Relaxed structures from a DFT study of interstitial H at the C core of the Frank partial of vacancy type in SiC (P63mc)

They can include metastable forms and reference structures, such as a clean host or a free molecule. Learned potentials proposed many of the starting structures, and made any amorphous part.

The defect in the dipole's cell (C360HSi360, charge +1), relaxed in r2SCAN:
721
Lattice="15.9459 -19.0004 0.0069 16.0182 19.0004 0.1043 0 0 12.3107" pbc="T T T"
C 15.935 -9.074 0.032
Si 19.472 -8.435 0.049
Si 10.658 -5.575 0.022
C 21.251 -8.997 0.051
C 14.195 -6.487 0.054
C 19.48 -6.547 0.073
Si 15.982 -5.931 0.071
Si 21.235 -5.866 0.075
C 16.03 -4.059 0.109
C 21.252 -4 0.096
C 10.702 -3.704 0.076
Si 17.795 -3.439 0.113
Si 12.544 -3.335 0.112
C 9.007 2.97 0.059
Si 10.777 3.805 0.137
Si 21.251 3.99 0.147
C 10.699 5.636 0.105
Si 7.114 5.753 0.058
C 16.013 5.931 0.122
C 21.277 5.851 0.107
Si 12.472 6.393 0.113
Si 17.774 6.572 0.115
C 7.127 7.655 0.06
C 12.472 8.263 0.093
C 17.769 8.463 0.09
Si 10.661 8.688 0.082
Si 15.993 9.08 0.09
C 17.873 -1.565 0.153
C 12.665 -1.503 0.199
Si 16.135 -0.936 0.164
Si 21.36 -0.914 0.152
C 16.129 0.93 0.195
Si 14.4 1.553 0.209
Si 19.543 1.551 0.224
C 14.298 3.412 0.159
C 19.495 3.421 0.156
Si 16.04 4.059 0.152
Si 10.943 -0.875 0.262
C 11.091 0.922 0.27
C 21.278 0.915 0.306
Si 6.323 0.208 1.249
C 25.258 0.46 1.345
C 7.989 -3.329 1.42
C 2.621 -2.906 1.446
Si 4.445 -2.322 1.425
C 4.485 -0.368 1.355
Si 0.785 0.323 1.426
H 8.553 0.482 1.365
C 16.783 -16.754 1.469
C 18.619 -14.203 1.518
C 13.233 -14.037 1.5
Si 15.031 -13.488 1.512
Si 20.405 -13.52 1.545
C 15.042 -11.57 1.543
C 9.731 -11.098 1.519
Si 13.285 -10.822 1.537
C 7.944 -8.388 1.504
Si 11.513 -8.148 1.541
C 6.159 -5.681 1.48
Si 7.964 -5.238 1.468
Si 24.228 -1.103 1.539
C 30.892 -0.306 1.537
Si 27.185 0.532 1.478
C 6.362 2.27 1.476
Si 2.663 2.876 1.469
C 20.402 -11.591 1.571
Si 18.606 -10.997 1.561
C 18.598 -9.098 1.581
C 13.265 -8.929 1.557
C 23.924 -8.747 1.598
Si 16.829 -8.458 1.578
Si 22.117 -8.305 1.595
C 16.843 -6.568 1.606
C 22.117 -6.438 1.611
C 11.518 -6.264 1.561
Si 18.61 -5.938 1.616
Si 13.339 -5.833 1.595
Si 23.864 -5.71 1.6
C 18.646 -4.065 1.645
C 13.395 -3.982 1.643
C 23.843 -3.891 1.598
Si 20.397 -3.405 1.643
Si 9.81 -3.039 1.628
Si 25.497 -2.976 1.592
C 29.108 -2.933 1.566
C 27.366 2.521 1.562
Si 29.187 3.027 1.575
Si 8.041 3.298 1.624
Si 23.879 3.8 1.577
C 8.034 5.208 1.606
C 23.934 5.647 1.589
Si 25.755 6.003 1.602
Si 9.78 6.106 1.642
Si 20.417 6.507 1.643
C 9.797 7.985 1.624
Si 7.981 8.378 1.601
C 15.124 8.425 1.633
C 20.418 8.39 1.622
Si 23.994 8.721 1.61
Si 13.332 8.947 1.629
Si 18.656 9.075 1.625
C 13.319 10.844 1.607
C 18.639 10.973 1.606
Si 11.51 11.302 1.6
Si 22.199 11.408 1.604
Si 16.856 11.632 1.604
C 11.495 13.215 1.588
C 16.837 13.554 1.583
Si 13.215 14.089 1.58
Si 18.633 14.167 1.578
Si 14.968 16.755 1.555
Si 15.182 -3.419 1.653
C 15.273 -1.552 1.699
C 20.491 -1.544 1.685
Si 13.547 -0.916 1.729
Si 18.733 -0.938 1.695
Si 16.964 1.562 1.733
C 11.68 3.332 1.695
C 16.898 3.439 1.695
C 22.094 3.359 1.69
Si 13.421 3.998 1.693
Si 18.646 4.056 1.691
C 13.375 5.846 1.658
C 18.642 5.931 1.658
Si 15.131 6.54 1.657
C 9.917 -1.2 1.846
C 13.563 0.929 1.756
C 18.699 0.927 1.753
Si 11.833 1.524 1.812
Si 22.17 1.514 1.883
C 8.709 -0.231 2.255
C 7.232 -0.627 2.672
Si 24.48 1.275 2.832
Si 7.145 -2.564 2.922
Si 3.555 0.301 2.927
C 14.041 -16.692 3.004
Si 15.872 -16.098 3.013
C 15.914 -14.173 3.046
Si 12.382 -13.297 3.044
Si 8.846 -7.854 3.043
C 8.831 -5.953 3.025
Si 5.299 -4.968 3.012
C 5.321 -3.031 2.976
C 1.714 -0.328 2.957
C 28.059 -0.269 3.04
C 3.588 2.232 2.998
Si 5.404 2.903 3.026
Si 17.711 -13.557 3.061
C 17.717 -11.638 3.092
C 12.384 -11.383 3.072
Si 15.942 -10.97 3.087
Si 21.264 -10.886 3.118
Si 10.637 -10.57 3.062
C 15.935 -9.074 3.11
C 21.252 -8.999 3.128
C 10.6 -8.677 3.074
Si 14.178 -8.367 3.103
Si 19.473 -8.436 3.127
Si 24.798 -8.039 3.138
C 14.195 -6.487 3.131
C 24.799 -6.169 3.138
Si 15.982 -5.931 3.149
Si 10.66 -5.58 3.104
Si 26.52 -5.267 3.134
Si 22.991 -3.316 3.136
C 26.492 -3.338 3.128
Si 28.156 -2.333 3.1
C 23.155 -1.42 3.111
Si 29.958 0.356 3.073
C 24.699 3.093 3.095
Si 26.544 3.325 3.112
C 5.386 4.865 3.074
C 26.602 5.248 3.136
Si 7.118 5.744 3.134
Si 23.076 6.329 3.14
C 7.128 7.65 3.135
C 23.077 8.204 3.147
C 10.663 10.564 3.14
C 21.301 10.843 3.146
C 15.973 10.981 3.146
Si 14.174 11.554 3.142
Si 19.533 11.579 3.143
C 14.145 13.494 3.122
C 19.518 13.496 3.122
Si 15.925 14.187 3.118
C 15.899 16.116 3.097
Si 17.72 16.746 3.087
C 19.48 -6.548 3.151
Si 21.235 -5.866 3.153
C 16.029 -4.059 3.185
C 21.252 -4 3.173
C 10.708 -3.715 3.158
Si 17.795 -3.438 3.19
Si 12.55 -3.342 3.188
C 17.872 -1.565 3.229
Si 16.134 -0.936 3.24
Si 21.359 -0.914 3.23
C 8.99 2.843 3.18
C 14.296 3.41 3.237
C 19.495 3.421 3.234
Si 10.735 3.752 3.226
Si 21.251 3.99 3.225
Si 16.037 4.058 3.229
C 10.689 5.606 3.187
C 16.012 5.93 3.199
C 21.277 5.851 3.184
Si 12.462 6.38 3.193
Si 17.773 6.571 3.193
C 12.469 8.255 3.171
C 17.769 8.463 3.169
Si 10.661 8.685 3.161
Si 21.321 8.953 3.157
Si 15.993 9.079 3.168
C 12.692 -1.514 3.271
Si 10.989 -0.878 3.334
C 16.126 0.93 3.27
Si 14.394 1.551 3.285
Si 19.543 1.551 3.301
C 11.039 0.913 3.366
C 21.278 0.915 3.383
Si 9.228 1.016 3.55
Si 6.327 0.207 4.328
C 4.479 -0.369 4.433
C 25.259 0.46 4.423
C 16.782 -16.754 4.546
Si 7.966 -5.236 4.548
C 7.991 -3.328 4.497
C 2.618 -2.907 4.526
Si 4.442 -2.32 4.504
Si 0.783 0.323 4.505
Si 2.662 2.876 4.546
C 18.618 -14.203 4.595
C 13.233 -14.037 4.578
Si 15.031 -13.488 4.59
Si 20.404 -13.52 4.621
C 15.042 -11.57 4.62
C 20.401 -11.591 4.647
C 9.731 -11.098 4.597
Si 18.606 -10.997 4.638
Si 13.286 -10.823 4.615
C 13.266 -8.93 4.635
C 7.944 -8.388 4.582
Si 11.514 -8.15 4.62
C 11.519 -6.267 4.641
C 6.16 -5.681 4.558
C 29.108 -2.933 4.644
Si 24.228 -1.103 4.617
C 30.89 -0.307 4.615
Si 27.185 0.532 4.556
C 6.347 2.274 4.554
C 27.366 2.521 4.64
Si 14.968 16.754 4.633
C 18.598 -9.098 4.659
C 23.924 -8.748 4.675
Si 16.829 -8.458 4.656
Si 22.117 -8.306 4.672
C 16.843 -6.568 4.684
C 22.117 -6.438 4.688
Si 18.61 -5.938 4.693
Si 13.34 -5.834 4.674
Si 23.864 -5.71 4.678
C 18.645 -4.064 4.722
C 13.397 -3.984 4.722
C 23.843 -3.891 4.675
Si 15.184 -3.42 4.731
Si 20.396 -3.405 4.721
Si 9.812 -3.02 4.698
Si 25.496 -2.976 4.67
Si 29.187 3.026 4.653
Si 8.031 3.304 4.697
Si 23.879 3.8 4.655
C 8.031 5.212 4.684
C 23.934 5.647 4.667
C 13.373 5.842 4.736
C 18.642 5.931 4.735
Si 25.755 6.003 4.68
Si 9.778 6.1 4.718
Si 15.129 6.538 4.734
Si 20.417 6.507 4.721
C 9.797 7.981 4.701
Si 7.982 8.375 4.676
C 15.124 8.423 4.711
C 20.418 8.389 4.7
Si 23.994 8.721 4.688
Si 13.331 8.944 4.706
Si 18.655 9.075 4.704
C 13.319 10.842 4.684
C 18.639 10.973 4.686
Si 11.51 11.301 4.677
Si 22.2 11.409 4.683
Si 16.856 11.632 4.682
C 11.495 13.215 4.666
C 16.837 13.553 4.662
Si 13.215 14.089 4.658
Si 18.632 14.167 4.656
C 15.278 -1.554 4.778
C 20.491 -1.544 4.762
Si 13.554 -0.918 4.807
Si 18.733 -0.938 4.773
C 13.569 0.925 4.832
C 18.698 0.927 4.829
Si 16.963 1.562 4.809
C 11.681 3.32 4.774
C 16.898 3.438 4.771
C 22.094 3.359 4.768
Si 13.415 3.993 4.77
Si 18.645 4.055 4.768
C 9.947 -1.184 4.896
Si 11.834 1.507 4.882
Si 22.17 1.514 4.96
C 8.759 -0.079 5.157
C 7.274 -0.563 5.711
Si 24.48 1.275 5.909
Si 7.172 -2.519 5.991
C 1.713 -0.327 6.035
Si 3.555 0.301 6.002
C 14.041 -16.692 6.082
Si 15.872 -16.098 6.091
C 15.913 -14.173 6.124
Si 17.711 -13.556 6.138
Si 12.382 -13.297 6.122
C 12.384 -11.383 6.149
Si 10.637 -10.57 6.14
Si 8.847 -7.853 6.121
C 8.832 -5.952 6.102
Si 5.308 -4.954 6.089
C 5.34 -3.009 6.052
C 28.059 -0.269 6.118
C 3.584 2.234 6.077
Si 5.399 2.906 6.101
C 17.717 -11.638 6.169
Si 15.941 -10.97 6.165
Si 21.263 -10.884 6.194
C 15.935 -9.074 6.187
C 21.251 -8.997 6.206
C 10.6 -8.677 6.152
Si 14.178 -8.367 6.181
Si 19.472 -8.435 6.204
Si 24.798 -8.039 6.215
C 14.195 -6.488 6.21
C 19.48 -6.547 6.228
C 24.799 -6.169 6.215
Si 15.982 -5.931 6.227
Si 21.235 -5.866 6.23
Si 10.66 -5.575 6.179
Si 26.52 -5.267 6.211
C 10.707 -3.708 6.231
Si 22.991 -3.316 6.214
C 26.492 -3.337 6.205
Si 28.156 -2.333 6.178
C 23.155 -1.421 6.188
Si 29.958 0.356 6.151
C 24.699 3.093 6.172
Si 26.544 3.325 6.189
C 5.383 4.869 6.151
C 26.602 5.248 6.214
Si 7.115 5.749 6.209
Si 23.076 6.329 6.217
C 7.127 7.654 6.211
C 23.077 8.204 6.225
C 12.469 8.255 6.249
C 17.768 8.463 6.247
Si 10.661 8.685 6.237
Si 21.321 8.954 6.235
Si 15.993 9.079 6.245
C 10.663 10.564 6.217
C 21.302 10.845 6.224
C 15.973 10.981 6.224
Si 14.174 11.554 6.219
Si 19.536 11.583 6.22
C 14.145 13.494 6.2
C 19.525 13.504 6.199
Si 15.925 14.187 6.196
C 15.899 16.116 6.175
Si 17.72 16.747 6.166
C 16.03 -4.059 6.264
C 21.252 -4 6.251
Si 17.795 -3.439 6.268
Si 12.549 -3.338 6.265
C 17.874 -1.565 6.307
C 12.692 -1.511 6.348
Si 16.136 -0.936 6.319
Si 21.359 -0.914 6.307
C 16.129 0.929 6.348
C 8.99 2.863 6.261
C 14.297 3.41 6.313
C 19.495 3.421 6.311
Si 10.737 3.751 6.3
Si 21.252 3.99 6.302
Si 16.038 4.058 6.306
C 10.69 5.606 6.264
C 16.012 5.93 6.277
C 21.277 5.851 6.262
Si 12.461 6.379 6.27
Si 17.773 6.571 6.27
Si 10.984 -0.873 6.4
C 11.045 0.918 6.447
Si 14.397 1.551 6.36
Si 19.544 1.55 6.378
C 21.278 0.915 6.46
Si 9.226 1.027 6.562
Si 6.347 0.229 7.388
C 4.49 -0.359 7.506
C 25.258 0.46 7.501
C 16.782 -16.754 7.625
C 6.163 -5.676 7.635
Si 7.968 -5.228 7.623
C 7.996 -3.318 7.571
C 2.624 -2.903 7.602
Si 4.45 -2.31 7.578
Si 0.785 0.323 7.583
Si 27.185 0.532 7.634
C 6.349 2.287 7.631
Si 2.661 2.878 7.624
C 18.617 -14.202 7.673
C 13.233 -14.037 7.656
Si 15.031 -13.488 7.668
Si 20.402 -13.517 7.697
C 15.042 -11.57 7.698
C 20.4 -11.588 7.725
C 9.731 -11.098 7.675
Si 18.606 -10.996 7.715
Si 13.286 -10.822 7.693
C 18.597 -9.097 7.736
C 13.265 -8.929 7.713
Si 16.829 -8.457 7.734
C 7.944 -8.387 7.66
Si 22.116 -8.304 7.75
Si 11.514 -8.147 7.697
C 11.519 -6.263 7.718
Si 25.496 -2.976 7.747
C 29.108 -2.933 7.722
Si 24.228 -1.103 7.695
C 30.891 -0.306 7.694
C 27.366 2.521 7.718
Si 29.187 3.027 7.73
Si 23.879 3.8 7.733
C 23.934 5.647 7.744
C 11.495 13.215 7.743
C 16.839 13.556 7.739
Si 13.215 14.089 7.735
Si 18.635 14.171 7.733
Si 14.968 16.755 7.711
C 23.924 -8.745 7.752
C 16.843 -6.568 7.762
C 22.116 -6.437 7.766
Si 18.609 -5.937 7.771
Si 13.339 -5.832 7.752
Si 23.864 -5.71 7.755
C 18.646 -4.064 7.8
C 13.396 -3.981 7.8
C 23.843 -3.891 7.753
Si 15.183 -3.419 7.809
Si 20.397 -3.405 7.799
Si 9.814 -3.014 7.772
C 20.491 -1.545 7.84
Si 8.031 3.322 7.762
C 16.9 3.438 7.848
C 22.094 3.359 7.846
Si 13.419 3.995 7.845
Si 18.646 4.056 7.845
C 8.027 5.226 7.76
C 13.375 5.844 7.814
C 18.643 5.931 7.813
Si 25.755 6.004 7.757
Si 9.777 6.105 7.791
Si 15.13 6.539 7.811
Si 20.417 6.508 7.799
C 9.797 7.985 7.777
Si 7.981 8.38 7.752
C 15.124 8.424 7.788
C 20.418 8.39 7.778
Si 23.994 8.722 7.766
Si 13.331 8.945 7.783
Si 18.656 9.077 7.781
C 13.319 10.843 7.761
C 18.64 10.975 7.763
Si 11.51 11.302 7.754
Si 22.201 11.412 7.76
Si 16.857 11.633 7.759
C 15.278 -1.554 7.857
Si 13.555 -0.916 7.883
Si 18.733 -0.938 7.851
C 13.575 0.927 7.91
C 18.7 0.927 7.907
Si 16.967 1.562 7.885
C 11.685 3.324 7.851
C 9.948 -1.178 7.968
Si 11.841 1.512 7.95
Si 22.169 1.514 8.038
C 8.762 -0.077 8.197
C 7.279 -0.557 8.778
Si 24.48 1.275 8.987
C 5.343 -3.004 9.128
Si 7.175 -2.514 9.063
C 1.718 -0.325 9.112
Si 3.563 0.305 9.076
C 14.041 -16.692 9.16
Si 15.872 -16.098 9.169
C 15.914 -14.173 9.202
Si 17.711 -13.556 9.216
Si 12.382 -13.297 9.2
C 17.717 -11.638 9.248
C 12.384 -11.383 9.227
Si 15.942 -10.969 9.243
Si 10.637 -10.569 9.217
C 10.6 -8.676 9.229
Si 8.847 -7.851 9.198
C 8.832 -5.948 9.179
Si 5.31 -4.951 9.166
C 28.059 -0.269 9.196
Si 29.958 0.356 9.229
C 3.587 2.237 9.155
Si 5.399 2.913 9.174
C 24.699 3.093 9.25
C 5.382 4.874 9.228
Si 17.724 16.75 9.242
Si 21.26 -10.88 9.272
C 15.935 -9.074 9.265
C 21.25 -8.995 9.283
Si 14.178 -8.366 9.259
Si 19.471 -8.433 9.282
Si 24.797 -8.038 9.293
C 14.194 -6.486 9.288
C 19.479 -6.546 9.306
C 24.799 -6.169 9.293
Si 15.982 -5.93 9.305
Si 21.235 -5.865 9.308
Si 10.66 -5.572 9.256
Si 26.52 -5.266 9.289
C 16.029 -4.059 9.342
C 21.252 -4 9.329
C 10.707 -3.703 9.309
Si 17.795 -3.439 9.346
Si 12.549 -3.336 9.342
Si 22.991 -3.316 9.292
C 26.492 -3.337 9.283
Si 28.156 -2.332 9.256
C 23.155 -1.42 9.266
C 8.993 2.886 9.325
Si 26.544 3.325 9.267
C 26.602 5.248 9.291
C 10.692 5.614 9.34
Si 7.108 5.766 9.279
C 21.277 5.851 9.34
Si 23.076 6.329 9.295
Si 12.465 6.384 9.346
Si 17.775 6.572 9.347
C 7.124 7.665 9.287
C 23.077 8.204 9.302
C 12.469 8.258 9.326
C 17.769 8.464 9.324
Si 10.661 8.689 9.313
Si 21.322 8.955 9.312
Si 15.994 9.081 9.322
C 10.663 10.567 9.295
C 21.303 10.846 9.301
C 15.974 10.983 9.302
Si 14.174 11.555 9.296
Si 19.537 11.585 9.298
C 14.146 13.496 9.277
C 19.527 13.506 9.277
Si 15.927 14.188 9.274
C 15.902 16.118 9.252
C 17.873 -1.565 9.386
C 12.69 -1.508 9.425
Si 16.135 -0.937 9.398
Si 21.36 -0.914 9.385
C 16.135 0.929 9.425
Si 14.408 1.553 9.431
C 14.302 3.411 9.389
C 19.495 3.421 9.389
Si 10.745 3.764 9.371
Si 21.251 3.99 9.38
Si 16.042 4.059 9.383
C 16.014 5.931 9.354
Si 10.983 -0.87 9.473
C 11.05 0.923 9.52
C 21.278 0.915 9.538
Si 19.543 1.551 9.456
Si 9.234 1.055 9.566
Si 6.352 0.233 10.464
C 7.995 -3.316 10.648
C 4.496 -0.356 10.584
C 25.258 0.461 10.579
C 16.784 -16.754 10.703
C 13.233 -14.037 10.733
Si 15.031 -13.488 10.746
C 7.944 -8.386 10.736
C 6.163 -5.675 10.712
Si 7.968 -5.229 10.7
C 2.627 -2.901 10.68
Si 4.453 -2.308 10.655
Si 0.786 0.324 10.659
Si 27.185 0.532 10.712
C 6.357 2.297 10.706
Si 2.663 2.878 10.702
C 18.619 -14.202 10.752
Si 20.404 -13.518 10.777
C 15.042 -11.57 10.776
C 20.402 -11.589 10.804
C 9.731 -11.098 10.752
Si 18.606 -10.996 10.794
Si 13.285 -10.822 10.77
C 18.597 -9.097 10.814
C 13.265 -8.929 10.79
C 23.922 -8.745 10.831
Si 16.829 -8.457 10.811
Si 22.116 -8.304 10.828
Si 11.513 -8.147 10.774
C 16.843 -6.568 10.84
C 22.116 -6.437 10.844
C 11.518 -6.262 10.795
Si 18.609 -5.937 10.849
Si 13.339 -5.831 10.83
Si 23.864 -5.71 10.833
C 23.843 -3.89 10.831
Si 9.811 -3.014 10.849
Si 25.497 -2.976 10.825
C 29.108 -2.932 10.799
Si 24.228 -1.103 10.772
C 30.892 -0.306 10.771
C 27.366 2.521 10.795
Si 29.187 3.027 10.808
Si 8.016 3.362 10.808
Si 23.879 3.8 10.81
C 8.022 5.247 10.829
C 23.934 5.647 10.822
Si 25.755 6.004 10.835
Si 7.98 8.381 10.832
Si 23.994 8.722 10.843
C 13.319 10.845 10.838
C 18.641 10.976 10.84
Si 11.51 11.302 10.832
Si 22.201 11.412 10.837
Si 16.857 11.634 10.836
C 11.495 13.216 10.821
C 16.84 13.556 10.816
Si 13.216 14.09 10.813
Si 18.636 14.172 10.81
Si 14.969 16.755 10.788
C 18.646 -4.064 10.878
C 13.394 -3.978 10.879
Si 15.183 -3.419 10.887
Si 20.397 -3.405 10.876
C 15.273 -1.554 10.937
C 20.491 -1.544 10.918
Si 18.733 -0.938 10.929
C 11.695 3.33 10.925
C 16.899 3.439 10.927
C 22.094 3.359 10.923
Si 13.43 4.001 10.921
Si 18.646 4.056 10.924
C 13.378 5.848 10.891
C 18.643 5.931 10.89
Si 9.779 6.117 10.865
Si 15.133 6.542 10.888
Si 20.417 6.508 10.876
C 9.797 7.991 10.854
C 15.125 8.426 10.865
C 20.418 8.39 10.855
Si 13.333 8.949 10.86
Si 18.656 9.077 10.858
C 9.943 -1.172 11.045
Si 13.547 -0.919 10.965
C 13.594 0.924 10.982
C 18.699 0.927 10.986
Si 11.882 1.521 11.004
Si 16.965 1.562 10.965
Si 22.169 1.514 11.116
C 8.76 -0.088 11.273
C 7.287 -0.548 11.867
Si 7.178 -2.521 12.145
Si 24.48 1.275 12.065
C 14.041 -16.692 12.237
Si 15.872 -16.098 12.247
Si 5.31 -4.954 12.244
C 5.344 -3.003 12.207
C 1.718 -0.326 12.19
Si 3.561 0.303 12.154
C 3.591 2.234 12.233
C 15.914 -14.173 12.28
Si 17.712 -13.556 12.294
Si 12.382 -13.297 12.277
C 17.717 -11.638 12.325
C 12.384 -11.383 12.304
Si 15.941 -10.97 12.32
Si 10.637 -10.569 12.295
C 10.6 -8.676 12.306
Si 14.178 -8.366 12.336
Si 8.846 -7.853 12.276
C 8.831 -5.951 12.256
Si 28.157 -2.332 12.333
C 23.155 -1.42 12.344
C 28.059 -0.269 12.273
Si 29.958 0.356 12.306
Si 9.389 1.24 12.334
Si 5.405 2.906 12.257
C 24.699 3.093 12.328
Si 26.544 3.325 12.345
C 5.386 4.867 12.31
C 15.901 16.117 12.33
Si 17.723 16.748 12.319
Si 21.263 -10.884 12.352
Si 24.797 -8.038 12.372
C 24.799 -6.169 12.371
Si 26.52 -5.266 12.367
Si 22.991 -3.316 12.369
C 26.492 -3.337 12.361
C 26.602 5.248 12.369
Si 23.076 6.329 12.373
C 23.077 8.204 12.38
Si 21.321 8.954 12.39
C 10.662 10.566 12.373
C 21.302 10.845 12.377
C 15.973 10.982 12.379
Si 14.174 11.555 12.374
Si 19.537 11.584 12.375
C 14.146 13.495 12.355
C 19.526 13.506 12.354
Si 15.926 14.188 12.351
